Relaxed structures from a DFT study of Al substituting for Sc at the Σ5 (310)[001] symmetric tilt grain boundary in L12 Al3Sc

They can include metastable forms and reference structures, such as a clean host or a free molecule. Learned potentials proposed many of the starting structures, and made any amorphous part.

A periodic cell (Al133Sc43), relaxed in r2SCAN with the first 24 atoms held:
176
Lattice="8.1732 0 0 4.0866 12.923 0 0 0 29.1493" pbc="T T T"
Al 3.065 8.679 0.652
Al 7.152 8.679 0.652
Al 3.065 2.18 0.864
Al 7.152 2.18 0.864
Al 1.022 0.281 1.239
Al 5.108 0.281 1.239
Al 5.108 6.674 1.205
Al 9.195 6.674 1.205
Al 3.065 4.714 1.862
Al 7.152 4.714 1.862
Sc 7.152 11.267 1.947
Sc 11.238 11.267 1.947
Al 3.065 8.885 27.265
Al 7.152 8.885 27.265
Al 3.065 2.257 27.366
Al 7.152 2.257 27.366
Sc 5.108 10.694 28.375
Sc 9.195 10.694 28.375
Al 7.152 12.734 28.604
Al 11.238 12.734 28.604
Sc 5.108 3.984 28.725
Sc 9.195 3.984 28.725
Al 3.065 6.12 28.768
Al 7.152 6.12 28.768
Al 5.108 9.309 2.435
Al 9.195 9.309 2.435
Al 1.022 2.916 2.506
Al 5.109 2.916 2.506
Sc 3.065 7.352 3.22
Sc 7.152 7.352 3.22
Al 3.066 0.915 3.259
Al 7.152 0.916 3.259
Al 5.108 5.423 3.858
Al 9.195 5.423 3.858
Al 5.107 11.901 3.855
Al 9.195 11.901 3.855
Sc 3.066 3.509 4.542
Sc 7.152 3.51 4.542
Al 7.15 9.94 4.492
Al 11.237 9.94 4.496
Al 1.022 1.553 5.159
Al 5.108 1.553 5.159
Al 5.107 8.004 5.154
Al 9.196 8.004 5.154
Al 3.064 6.07 5.822
Al 7.15 6.07 5.82
Sc 7.151 12.528 5.797
Sc 11.237 12.53 5.796
Al 5.106 10.582 6.447
Al 9.196 10.582 6.448
Al 5.107 4.137 6.474
Al 9.195 4.137 6.475
Al 3.064 2.186 7.118
Al 7.151 2.185 7.115
Sc 3.063 8.639 7.124
Sc 7.15 8.64 7.11
Al 1.02 0.244 7.744
Al 5.106 0.244 7.744
Al 5.109 6.704 7.757
Al 9.191 6.704 7.757
Sc 3.062 4.766 8.429
Sc 7.149 4.76 8.421
Al 7.149 11.221 8.382
Al 11.236 11.22 8.392
Al 1.02 2.825 9.074
Al 5.104 2.825 9.074
Al 5.105 9.273 9.06
Al 9.193 9.272 9.06
Sc 3.063 0.866 9.684
Sc 7.15 0.874 9.678
Al 3.063 7.332 9.763
Al 7.149 7.332 9.75
Al 5.097 11.867 10.319
Al 9.202 11.867 10.319
Al 5.106 5.439 10.373
Al 9.19 5.439 10.373
Sc 7.149 9.936 10.941
Al 3.063 3.418 11.019
Al 7.15 3.42 11.017
Sc 11.237 9.895 10.982
Al 1.017 1.489 11.663
Al 5.11 1.488 11.663
Al 5.149 8.013 11.735
Al 9.15 8.013 11.736
Al 7.149 12.452 12.34
Al 11.237 12.483 12.311
Sc 3.063 6.036 12.406
Sc 7.15 5.994 12.404
Al 5.099 4.003 12.682
Al 9.2 4.004 12.682
Al 5.094 10.63 12.826
Al 9.206 10.629 12.824
Sc 3.063 2.18 13.806
Sc 7.149 2.226 13.803
Al 3.064 8.79 13.95
Al 0.994 0.153 14.057
Al 5.134 0.151 14.057
Al 5.116 6.828 14.205
Al 9.186 6.827 14.205
Sc 7.15 8.967 14.174
Al 5.124 4.256 15.21
Al 9.183 4.258 15.21
Al 5.043 10.697 15.428
Al 9.257 10.694 15.427
Al 3.064 6.204 15.752
Al 7.152 6.226 15.768
Al 7.152 12.652 15.836
Al 11.239 12.664 15.856
Al 5.173 8.211 16.443
Al 9.131 8.211 16.442
Sc 1.027 1.686 16.519
Sc 5.103 1.686 16.518
Al 3.065 3.628 16.999
Al 7.152 3.624 17.016
Al 7.151 10.073 17.052
Al 11.237 10.053 17.088
Sc 5.098 5.589 17.767
Sc 9.205 5.59 17.767
Al 5.117 12.042 17.815
Al 9.185 12.041 17.814
Al 3.066 1.047 18.429
Al 7.152 1.043 18.423
Al 3.065 7.519 18.393
Al 7.152 7.517 18.406
Al 1.022 2.999 19.058
Al 5.11 3 19.058
Sc 5.099 9.437 19.078
Sc 9.202 9.436 19.078
Al 3.064 4.928 19.711
Al 7.151 4.94 19.709
Al 7.151 11.38 19.725
Al 11.237 11.391 19.713
Sc 1.023 0.406 20.364
Sc 5.11 0.407 20.364
Al 5.109 6.866 20.371
Al 9.195 6.865 20.371
Al 3.064 2.349 21.008
Al 7.151 2.35 21.006
Al 3.065 8.802 21.029
Al 7.151 8.792 21.02
Sc 5.109 4.29 21.672
Sc 9.195 4.29 21.673
Al 5.108 10.738 21.67
Al 9.196 10.738 21.67
Al 3.065 6.222 22.306
Al 7.152 6.223 22.306
Al 7.152 12.671 22.303
Al 11.239 12.672 22.303
Al 1.023 1.697 22.941
Al 5.107 1.697 22.941
Sc 5.109 8.155 22.982
Sc 9.195 8.155 22.982
Al 3.065 3.646 23.613
Al 7.152 3.646 23.612
Al 7.152 10.092 23.63
Al 11.239 10.091 23.633
Sc 5.109 12.042 24.242
Sc 9.195 12.041 24.242
Al 5.108 5.578 24.308
Al 9.193 5.578 24.308
Al 3.066 1.035 24.875
Al 7.152 1.035 24.874
Al 3.067 7.47 24.93
Al 7.153 7.471 24.929
Sc 1.022 2.976 25.483
Sc 5.108 2.976 25.484
Al 5.108 9.492 25.584
Al 9.195 9.492 25.584
Al 7.151 11.406 26.223
Al 11.238 11.406 26.223
Al 3.066 4.867 26.335
Al 7.152 4.867 26.336
Al 1.022 0.449 26.894
Al 5.108 0.449 26.894
Sc 5.108 6.902 26.936
Sc 9.194 6.902 26.935

A periodic cell (Al133Sc43), relaxed in r2SCAN with the first 24 atoms held:
176
Lattice="8.1732 0 0 4.0866 12.923 0 0 0 29.1493" pbc="T T T"
Al 3.065 8.679 0.652
Al 7.152 8.679 0.652
Al 3.065 2.18 0.864
Al 7.152 2.18 0.864
Al 1.022 0.281 1.239
Al 5.108 0.281 1.239
Al 5.108 6.674 1.205
Al 9.195 6.674 1.205
Al 3.065 4.714 1.862
Al 7.152 4.714 1.862
Sc 7.152 11.267 1.947
Sc 11.238 11.267 1.947
Al 3.065 8.885 27.265
Al 7.152 8.885 27.265
Al 3.065 2.257 27.366
Al 7.152 2.257 27.366
Sc 5.108 10.694 28.375
Sc 9.195 10.694 28.375
Al 7.152 12.734 28.604
Al 11.238 12.734 28.604
Sc 5.108 3.984 28.725
Sc 9.195 3.984 28.725
Al 3.065 6.12 28.768
Al 7.152 6.12 28.768
Al 5.108 9.312 2.434
Al 9.195 9.312 2.434
Al 1.022 2.919 2.506
Al 5.109 2.92 2.506
Sc 3.065 7.358 3.219
Sc 7.152 7.357 3.219
Al 3.065 0.922 3.258
Al 7.152 0.922 3.258
Al 5.108 5.43 3.855
Al 9.194 5.429 3.855
Al 5.107 11.91 3.853
Al 9.194 11.909 3.854
Sc 3.066 3.519 4.542
Sc 7.151 3.519 4.541
Al 7.15 9.95 4.491
Al 11.238 9.95 4.491
Al 5.108 8.016 5.15
Al 1.022 1.567 5.159
Al 5.108 1.567 5.16
Al 9.194 8.016 5.15
Al 3.064 6.082 5.819
Al 7.15 6.082 5.819
Sc 7.15 12.547 5.794
Sc 11.237 12.547 5.794
Al 5.107 10.599 6.439
Al 9.194 10.6 6.439
Al 5.108 4.152 6.477
Al 9.194 4.152 6.477
Al 3.065 2.206 7.118
Al 7.15 2.206 7.118
Sc 3.063 8.658 7.11
Sc 7.151 8.658 7.11
Al 1.02 0.272 7.741
Al 5.107 0.271 7.742
Al 5.107 6.722 7.748
Al 9.193 6.721 7.748
Sc 3.063 4.784 8.432
Sc 7.149 4.785 8.432
Al 7.147 11.247 8.373
Al 11.239 11.247 8.373
Al 5.107 9.294 9.044
Al 9.192 9.293 9.048
Al 1.019 2.848 9.078
Al 5.106 2.844 9.08
Sc 3.06 0.894 9.685
Sc 7.153 0.894 9.685
Al 3.065 7.359 9.745
Al 7.148 7.36 9.745
Al 5.106 11.898 10.311
Al 9.193 11.903 10.312
Al 5.105 5.46 10.374
Al 9.192 5.466 10.369
Sc 7.153 9.959 10.915
Sc 11.233 9.958 10.914
Al 3.062 3.436 11.035
Al 7.15 3.436 11.034
Al 1.02 1.518 11.678
Al 5.107 1.517 11.673
Al 5.106 8.06 11.766
Al 9.192 8.063 11.762
Al 7.153 12.48 12.326
Al 11.232 12.48 12.325
Sc 3.065 6.027 12.366
Sc 7.148 6.026 12.368
Al 5.107 4.031 12.713
Al 9.194 4.042 12.707
Al 5.106 10.642 12.78
Al 9.194 10.671 12.805
Sc 3.032 2.225 13.852
Sc 7.18 2.226 13.851
Al 1.018 0.147 14.043
Al 5.107 0.194 14.06
Sc 3.059 8.927 14.141
Sc 7.156 8.929 14.142
Al 5.108 6.781 14.204
Al 9.195 6.809 14.184
Al 5.109 4.223 15.249
Al 9.192 4.243 15.24
Al 5.106 10.744 15.429
Al 9.194 10.738 15.451
Al 3.058 6.25 15.787
Al 7.16 6.255 15.789
Al 7.117 12.671 15.845
Al 11.271 12.675 15.848
Al 1.017 1.692 16.305
Al 5.111 8.214 16.435
Al 9.195 8.207 16.429
Sc 5.108 1.661 16.525
Al 3.019 3.566 16.995
Al 7.196 3.569 16.995
Al 7.144 10.02 17.065
Al 11.244 10.02 17.064
Sc 5.108 5.556 17.792
Sc 9.196 5.592 17.798
Al 9.196 12.035 17.823
Al 5.109 12.099 17.789
Al 3.02 1.031 18.39
Al 7.199 1.033 18.389
Al 3.069 7.5 18.417
Al 7.151 7.5 18.419
Al 1.022 2.932 18.98
Al 5.109 2.954 19.05
Sc 5.108 9.413 19.101
Sc 9.196 9.431 19.09
Al 3.055 4.899 19.707
Al 7.161 4.899 19.706
Al 7.143 11.376 19.711
Al 11.247 11.376 19.711
Sc 1.023 0.369 20.4
Sc 5.11 0.375 20.371
Al 5.109 6.843 20.382
Al 9.196 6.845 20.381
Al 3.058 2.32 20.993
Al 7.159 2.32 20.994
Al 3.066 8.777 21.036
Al 7.153 8.777 21.037
Sc 5.108 4.256 21.649
Sc 9.196 4.266 21.672
Al 5.11 10.714 21.676
Al 9.195 10.716 21.677
Al 3.068 6.201 22.307
Al 7.149 6.201 22.306
Al 7.158 12.652 22.306
Al 11.234 12.652 22.306
Al 1.022 1.685 22.942
Al 5.109 1.68 22.942
Sc 5.109 8.141 22.992
Sc 9.196 8.132 22.993
Al 3.068 3.628 23.609
Al 7.15 3.628 23.609
Al 7.155 10.075 23.637
Al 11.238 10.075 23.638
Sc 5.109 12.032 24.24
Sc 9.196 12.029 24.246
Al 5.108 5.562 24.306
Al 9.195 5.564 24.312
Al 3.067 1.025 24.875
Al 7.152 1.025 24.875
Al 3.067 7.457 24.934
Al 7.153 7.458 24.934
Sc 1.022 2.966 25.48
Sc 5.109 2.967 25.488
Al 5.109 9.484 25.586
Al 9.195 9.483 25.588
Al 7.151 11.402 26.224
Al 11.239 11.402 26.224
Al 3.065 4.861 26.337
Al 7.153 4.861 26.337
Al 1.022 0.445 26.893
Al 5.109 0.445 26.895
Sc 5.108 6.898 26.938
Sc 9.194 6.898 26.939

A periodic cell (Al133Sc43), relaxed in r2SCAN with the first 24 atoms held:
176
Lattice="8.1732 0 0 4.0866 12.923 0 0 0 29.1493" pbc="T T T"
Al 3.065 8.679 0.652
Al 7.152 8.679 0.652
Al 3.065 2.18 0.864
Al 7.152 2.18 0.864
Al 1.022 0.281 1.239
Al 5.108 0.281 1.239
Al 5.108 6.674 1.205
Al 9.195 6.674 1.205
Al 3.065 4.714 1.862
Al 7.152 4.714 1.862
Sc 7.152 11.267 1.947
Sc 11.238 11.267 1.947
Al 3.065 8.885 27.265
Al 7.152 8.885 27.265
Al 3.065 2.257 27.366
Al 7.152 2.257 27.366
Sc 5.108 10.694 28.375
Sc 9.195 10.694 28.375
Al 7.152 12.734 28.604
Al 11.238 12.734 28.604
Sc 5.108 3.984 28.725
Sc 9.195 3.984 28.725
Al 3.065 6.12 28.768
Al 7.152 6.12 28.768
Al 5.108 9.316 2.431
Al 9.195 9.316 2.432
Al 1.023 2.923 2.506
Al 5.109 2.923 2.506
Sc 3.065 7.366 3.217
Sc 7.152 7.365 3.211
Al 3.065 0.93 3.257
Al 7.151 0.929 3.256
Al 5.109 5.439 3.852
Al 9.193 5.439 3.852
Al 5.107 11.918 3.851
Al 9.194 11.919 3.85
Sc 3.065 3.529 4.544
Sc 7.152 3.53 4.542
Al 7.15 9.961 4.489
Al 11.237 9.963 4.485
Al 5.11 8.03 5.144
Al 9.191 8.029 5.144
Al 1.02 1.578 5.157
Al 5.111 1.578 5.157
Al 3.064 6.099 5.81
Al 7.15 6.097 5.812
Sc 7.15 12.564 5.789
Sc 11.237 12.557 5.788
Al 5.109 10.619 6.436
Al 9.192 10.619 6.435
Al 5.112 4.166 6.471
Al 9.19 4.166 6.472
Al 3.065 2.219 7.118
Al 7.149 2.22 7.119
Sc 3.063 8.683 7.093
Sc 7.15 8.675 7.116
Al 1.015 0.297 7.742
Al 5.111 0.296 7.741
Al 5.105 6.739 7.738
Al 9.194 6.738 7.739
Sc 3.062 4.8 8.395
Sc 7.149 4.802 8.428
Al 7.15 11.274 8.366
Al 11.236 11.277 8.374
Al 5.105 9.32 9.037
Al 9.193 9.319 9.038
Al 1.025 2.874 9.079
Al 5.1 2.874 9.079
Sc 3.063 0.912 9.684
Sc 7.149 0.948 9.705
Al 3.062 7.385 9.708
Al 7.15 7.381 9.733
Al 5.101 11.934 10.315
Al 9.198 11.934 10.315
Al 5.074 5.5 10.374
Al 9.223 5.501 10.376
Sc 7.149 9.997 10.89
Sc 11.236 9.978 10.899
Al 3.062 3.518 11.026
Al 7.149 3.485 11.069
Al 1.036 1.575 11.682
Al 5.091 1.575 11.681
Al 5.136 8.091 11.745
Al 9.163 8.088 11.743
Al 3.066 6.327 12.248
Sc 7.149 6.045 12.34
Al 7.15 12.501 12.326
Al 11.236 12.494 12.323
Al 5.017 4.161 12.726
Al 9.282 4.161 12.726
Al 5.106 10.663 12.791
Al 9.195 10.663 12.791
Sc 3.062 2.204 13.842
Sc 7.149 2.236 13.816
Al 1.013 0.176 14.044
Al 5.112 0.175 14.045
Al 5.042 6.683 14.129
Al 9.259 6.681 14.128
Sc 3.063 8.82 14.093
Sc 7.151 8.824 14.113
Al 5.091 4.197 15.278
Al 9.214 4.196 15.278
Al 5.101 10.675 15.423
Al 9.195 10.676 15.424
Al 7.152 6.229 15.778
Al 7.152 12.624 15.825
Al 11.239 12.627 15.832
Al 3.065 6.221 15.859
Al 5.114 8.138 16.406
Al 9.189 8.137 16.405
Sc 1.021 1.634 16.542
Sc 5.11 1.634 16.542
Al 3.066 3.577 17.049
Al 7.152 3.594 17.001
Al 7.15 9.97 17.058
Al 11.237 9.962 17.056
Sc 5.116 5.534 17.825
Sc 9.188 5.534 17.826
Al 5.108 11.973 17.813
Al 9.196 11.973 17.814
Al 3.066 0.989 18.436
Al 7.153 0.991 18.433
Al 3.065 7.462 18.427
Al 7.152 7.463 18.429
Al 1.022 2.945 19.084
Al 5.111 2.945 19.083
Sc 5.107 9.383 19.098
Sc 9.194 9.383 19.098
Al 3.065 4.884 19.743
Al 7.152 4.886 19.742
Al 7.151 11.332 19.722
Al 11.238 11.331 19.723
Sc 1.023 0.352 20.363
Sc 5.111 0.352 20.363
Al 5.108 6.824 20.396
Al 9.196 6.824 20.396
Al 3.065 2.301 21.019
Al 7.152 2.302 21.021
Al 3.066 8.76 21.041
Al 7.152 8.755 21.039
Sc 5.11 4.25 21.692
Sc 9.194 4.249 21.692
Al 5.11 10.699 21.679
Al 9.194 10.699 21.68
Al 3.066 6.186 22.325
Al 7.152 6.187 22.326
Al 7.152 12.635 22.308
Al 11.239 12.634 22.308
Al 1.023 1.66 22.947
Al 5.109 1.661 22.947
Sc 5.109 8.125 22.997
Sc 9.196 8.125 22.997
Al 3.066 3.616 23.622
Al 7.152 3.616 23.623
Al 7.153 10.064 23.641
Al 11.239 10.064 23.641
Sc 5.109 12.017 24.249
Sc 9.195 12.017 24.248
Al 5.109 5.554 24.321
Al 9.195 5.554 24.321
Al 3.066 1.012 24.88
Al 7.152 1.012 24.88
Al 3.067 7.45 24.941
Al 7.153 7.45 24.94
Sc 1.022 2.956 25.486
Sc 5.109 2.956 25.486
Al 5.108 9.477 25.59
Al 9.195 9.477 25.59
Al 7.151 11.397 26.226
Al 11.238 11.397 26.226
Al 3.066 4.854 26.342
Al 7.152 4.854 26.342
Al 1.021 0.44 26.896
Al 5.108 0.44 26.896
Sc 5.108 6.895 26.942
Sc 9.195 6.895 26.942

A periodic cell (Al133Sc43), relaxed in r2SCAN with the first 24 atoms held:
176
Lattice="8.1732 0 0 4.0866 12.923 0 0 0 29.1493" pbc="T T T"
Al 3.065 8.679 0.652
Al 7.152 8.679 0.652
Al 3.065 2.18 0.864
Al 7.152 2.18 0.864
Al 1.022 0.281 1.239
Al 5.108 0.281 1.239
Al 5.108 6.674 1.205
Al 9.195 6.674 1.205
Al 3.065 4.714 1.862
Al 7.152 4.714 1.862
Sc 7.152 11.267 1.947
Sc 11.238 11.267 1.947
Al 3.065 8.885 27.265
Al 7.152 8.885 27.265
Al 3.065 2.257 27.366
Al 7.152 2.257 27.366
Sc 5.108 10.694 28.375
Sc 9.195 10.694 28.375
Al 7.152 12.734 28.604
Al 11.238 12.734 28.604
Sc 5.108 3.984 28.725
Sc 9.195 3.984 28.725
Al 3.065 6.12 28.768
Al 7.152 6.12 28.768
Al 5.109 9.314 2.434
Al 9.194 9.313 2.434
Al 1.022 2.92 2.505
Al 5.109 2.92 2.505
Sc 3.065 7.363 3.224
Sc 7.152 7.36 3.222
Al 3.065 0.917 3.264
Al 7.152 0.921 3.258
Al 5.109 5.431 3.853
Al 9.194 5.431 3.853
Al 5.109 11.905 3.859
Al 9.193 11.905 3.859
Sc 3.065 3.522 4.536
Sc 7.153 3.516 4.537
Al 7.151 9.949 4.496
Al 11.238 9.955 4.495
Al 1.024 1.562 5.16
Al 5.106 1.563 5.161
Al 5.112 8.018 5.155
Al 9.19 8.018 5.155
Al 3.064 6.079 5.819
Al 7.15 6.085 5.82
Sc 7.15 12.53 5.819
Sc 11.237 12.543 5.793
Al 5.108 4.153 6.471
Al 9.194 4.154 6.472
Al 5.098 10.591 6.457
Al 9.204 10.592 6.457
Al 3.064 2.201 7.108
Al 7.151 2.204 7.109
Sc 3.063 8.646 7.087
Sc 7.149 8.659 7.125
Al 1.013 0.261 7.745
Al 5.113 0.261 7.745
Al 5.1 6.732 7.756
Al 9.2 6.733 7.755
Sc 3.063 4.782 8.42
Sc 7.15 4.804 8.432
Al 7.149 11.238 8.388
Al 11.236 11.2 8.457
Al 1.022 2.849 9.064
Al 5.104 2.849 9.065
Al 5.046 9.301 9.108
Al 9.253 9.302 9.109
Sc 3.063 0.89 9.673
Sc 7.149 0.915 9.661
Al 3.063 7.4 9.773
Al 7.149 7.374 9.753
Al 5.067 11.873 10.315
Al 9.231 11.872 10.316
Al 5.096 5.476 10.367
Al 9.201 5.475 10.368
Sc 7.149 9.965 10.904
Al 3.063 3.439 11.005
Al 7.15 3.441 11.011
Al 11.238 9.891 11.138
Al 1.014 1.516 11.639
Al 5.114 1.516 11.638
Al 5.098 8.07 11.756
Al 9.201 8.07 11.756
Al 7.151 12.479 12.306
Al 11.236 12.504 12.276
Sc 3.063 5.998 12.384
Sc 7.15 6.004 12.368
Al 5.105 4.027 12.679
Al 9.195 4.027 12.68
Al 5.115 10.666 12.767
Al 9.185 10.667 12.767
Sc 3.064 2.208 13.77
Sc 7.15 2.248 13.804
Al 1.001 0.184 14.017
Al 5.127 0.184 14.018
Sc 3.064 8.943 14.102
Sc 7.151 8.944 14.116
Al 5.106 6.816 14.178
Al 9.198 6.815 14.178
Al 5.106 4.259 15.213
Al 9.202 4.258 15.213
Al 5.096 10.74 15.42
Al 9.206 10.739 15.42
Al 3.066 6.26 15.768
Al 7.153 6.256 15.771
Al 7.153 12.638 15.793
Al 11.239 12.648 15.826
Al 5.113 8.215 16.422
Al 9.195 8.215 16.422
Sc 1.026 1.668 16.507
Sc 5.106 1.668 16.506
Al 3.066 3.621 16.998
Al 7.153 3.619 16.993
Al 7.151 10.011 17.061
Al 11.238 10.013 17.066
Sc 5.109 5.572 17.782
Sc 9.196 5.573 17.783
Al 5.113 12.01 17.815
Al 9.191 12.01 17.814
Al 3.067 1.024 18.414
Al 7.153 1.023 18.414
Al 3.066 7.499 18.416
Al 7.152 7.498 18.419
Al 1.022 2.979 19.055
Al 5.112 2.978 19.055
Sc 5.108 9.411 19.1
Sc 9.195 9.411 19.099
Al 3.065 4.913 19.713
Al 7.152 4.913 19.715
Al 7.151 11.361 19.72
Al 11.238 11.363 19.717
Sc 1.024 0.382 20.355
Sc 5.109 0.382 20.355
Al 5.11 6.846 20.381
Al 9.195 6.846 20.381
Al 3.065 2.329 21.002
Al 7.151 2.329 21.003
Al 3.065 8.776 21.036
Al 7.152 8.776 21.037
Sc 5.108 4.271 21.675
Sc 9.196 4.27 21.675
Al 5.109 10.721 21.677
Al 9.195 10.722 21.677
Al 3.065 6.205 22.312
Al 7.152 6.205 22.312
Al 7.152 12.655 22.302
Al 11.239 12.656 22.3
Al 1.022 1.68 22.938
Al 5.109 1.681 22.938
Sc 5.109 8.14 22.99
Sc 9.196 8.14 22.991
Al 3.066 3.631 23.613
Al 7.152 3.631 23.613
Al 7.153 10.079 23.637
Al 11.24 10.079 23.636
Sc 5.109 12.032 24.245
Sc 9.196 12.032 24.245
Al 5.108 5.566 24.313
Al 9.195 5.566 24.313
Al 3.066 1.025 24.874
Al 7.152 1.026 24.874
Al 3.067 7.46 24.935
Al 7.153 7.46 24.935
Sc 1.022 2.966 25.482
Sc 5.108 2.966 25.482
Al 5.108 9.485 25.587
Al 9.195 9.485 25.587
Al 7.151 11.402 26.224
Al 11.238 11.402 26.224
Al 3.066 4.862 26.337
Al 7.152 4.861 26.338
Al 1.022 0.446 26.895
Al 5.108 0.447 26.895
Sc 5.108 6.899 26.94
Sc 9.195 6.899 26.94

A periodic cell (Al133Sc43), relaxed in r2SCAN with the first 24 atoms held:
176
Lattice="8.1732 0 0 4.0866 12.923 0 0 0 29.1493" pbc="T T T"
Al 3.065 8.679 0.652
Al 7.152 8.679 0.652
Al 3.065 2.18 0.864
Al 7.152 2.18 0.864
Al 1.022 0.281 1.239
Al 5.108 0.281 1.239
Al 5.108 6.674 1.205
Al 9.195 6.674 1.205
Al 3.065 4.714 1.862
Al 7.152 4.714 1.862
Sc 7.152 11.267 1.947
Sc 11.238 11.267 1.947
Al 3.065 8.885 27.265
Al 7.152 8.885 27.265
Al 3.065 2.257 27.366
Al 7.152 2.257 27.366
Sc 5.108 10.694 28.375
Sc 9.195 10.694 28.375
Al 7.152 12.734 28.604
Al 11.238 12.734 28.604
Sc 5.108 3.984 28.725
Sc 9.195 3.984 28.725
Al 3.065 6.12 28.768
Al 7.152 6.12 28.768
Al 5.108 9.308 2.433
Al 9.195 9.307 2.433
Al 1.023 2.917 2.5
Al 5.107 2.917 2.5
Al 7.152 0.913 3.25
Sc 3.065 7.349 3.219
Sc 7.152 7.351 3.219
Al 3.066 0.915 3.251
Al 5.108 11.897 3.847
Al 9.194 11.897 3.847
Al 5.109 5.423 3.852
Al 9.194 5.423 3.851
Sc 3.066 3.513 4.532
Sc 7.152 3.511 4.526
Al 7.151 9.936 4.489
Al 11.238 9.935 4.488
Al 1.021 1.555 5.14
Al 5.11 1.555 5.139
Al 5.109 8.001 5.153
Al 9.195 8.001 5.153
Al 3.065 6.069 5.819
Al 7.151 6.066 5.822
Sc 7.151 12.53 5.782
Sc 11.237 12.526 5.779
Al 5.107 10.573 6.431
Al 9.196 10.573 6.431
Al 5.112 4.14 6.467
Al 9.191 4.139 6.467
Al 3.064 2.195 7.084
Al 7.151 2.192 7.091
Sc 3.064 8.625 7.12
Sc 7.151 8.63 7.119
Al 1.014 0.242 7.706
Al 5.114 0.242 7.706
Al 5.11 6.699 7.768
Al 9.191 6.699 7.769
Sc 3.064 4.77 8.413
Sc 7.15 4.765 8.437
Al 7.15 11.211 8.353
Al 11.236 11.211 8.361
Al 1.017 2.821 9.041
Al 5.109 2.821 9.041
Al 5.103 9.261 9.054
Al 9.197 9.262 9.054
Sc 3.062 0.859 9.598
Sc 7.15 0.852 9.632
Al 3.063 7.327 9.785
Al 7.151 7.315 9.787
Al 5.11 11.872 10.277
Al 9.189 11.873 10.277
Al 5.099 5.42 10.408
Al 9.2 5.42 10.407
Sc 7.15 9.928 10.901
Sc 11.236 9.966 10.934
Al 3.064 3.359 10.988
Al 7.151 3.383 11.011
Al 1.031 1.475 11.58
Al 5.097 1.476 11.579
Al 5.109 8.036 11.783
Al 9.191 8.036 11.782
Al 7.15 12.517 12.221
Sc 3.063 5.964 12.433
Al 11.236 12.477 12.381
Sc 7.151 5.916 12.478
Al 5.038 3.888 12.7
Al 9.263 3.888 12.7
Al 5.152 10.694 12.782
Al 9.146 10.694 12.782
Sc 7.151 2.213 13.769
Al 1.17 0.325 13.999
Al 4.957 0.327 14
Al 5.094 6.891 14.22
Al 9.209 6.891 14.22
Sc 7.15 8.967 14.169
Sc 3.063 9.052 14.168
Al 3.066 2.53 14.4
Al 5.221 4.351 15.202
Al 9.091 4.35 15.204
Al 5.13 10.824 15.43
Al 9.169 10.824 15.43
Al 11.238 12.711 15.696
Al 3.066 6.293 15.791
Al 7.153 6.353 15.801
Al 7.153 12.664 15.878
Sc 1.043 1.731 16.506
Sc 5.09 1.732 16.505
Al 5.101 8.277 16.455
Al 9.208 8.277 16.455
Al 7.154 3.645 17.053
Al 3.067 3.693 17.064
Al 7.15 10.053 17.097
Al 11.237 10.066 17.084
Sc 5.115 5.606 17.802
Sc 9.192 5.606 17.803
Al 5.093 12.042 17.826
Al 9.211 12.042 17.825
Al 3.066 1.054 18.425
Al 7.153 1.052 18.407
Al 3.067 7.536 18.434
Al 7.153 7.531 18.446
Al 1.026 3.009 19.072
Al 5.108 3.009 19.072
Sc 5.108 9.438 19.128
Sc 9.196 9.437 19.129
Al 3.066 4.944 19.736
Al 7.152 4.937 19.734
Al 7.151 11.389 19.723
Al 11.238 11.39 19.723
Sc 1.022 0.405 20.36
Sc 5.111 0.406 20.36
Al 5.109 6.869 20.399
Al 9.197 6.868 20.401
Al 3.066 2.351 21.015
Al 7.152 2.351 21.006
Al 3.066 8.798 21.055
Al 7.152 8.799 21.058
Sc 5.11 4.29 21.692
Sc 9.195 4.289 21.692
Al 5.112 10.743 21.69
Al 9.192 10.743 21.69
Al 3.065 6.223 22.328
Al 7.153 6.224 22.326
Al 7.153 12.675 22.309
Al 11.239 12.676 22.309
Al 1.021 1.697 22.946
Al 5.109 1.696 22.946
Sc 5.109 8.155 23.003
Sc 9.197 8.156 23.003
Al 3.066 3.644 23.623
Al 7.152 3.643 23.624
Al 7.153 10.094 23.646
Al 11.24 10.094 23.645
Al 5.109 5.578 24.323
Al 9.195 5.577 24.323
Sc 5.109 12.045 24.253
Sc 9.196 12.044 24.253
Al 3.066 1.036 24.876
Al 7.153 1.036 24.878
Al 3.067 7.468 24.942
Al 7.153 7.468 24.943
Sc 1.022 2.975 25.489
Sc 5.109 2.975 25.49
Al 5.108 9.495 25.593
Al 9.195 9.494 25.593
Al 7.151 11.409 26.228
Al 11.238 11.408 26.227
Al 3.065 4.867 26.343
Al 7.152 4.867 26.342
Al 1.022 0.451 26.898
Al 5.108 0.451 26.898
Sc 5.108 6.905 26.946
Sc 9.195 6.905 26.946
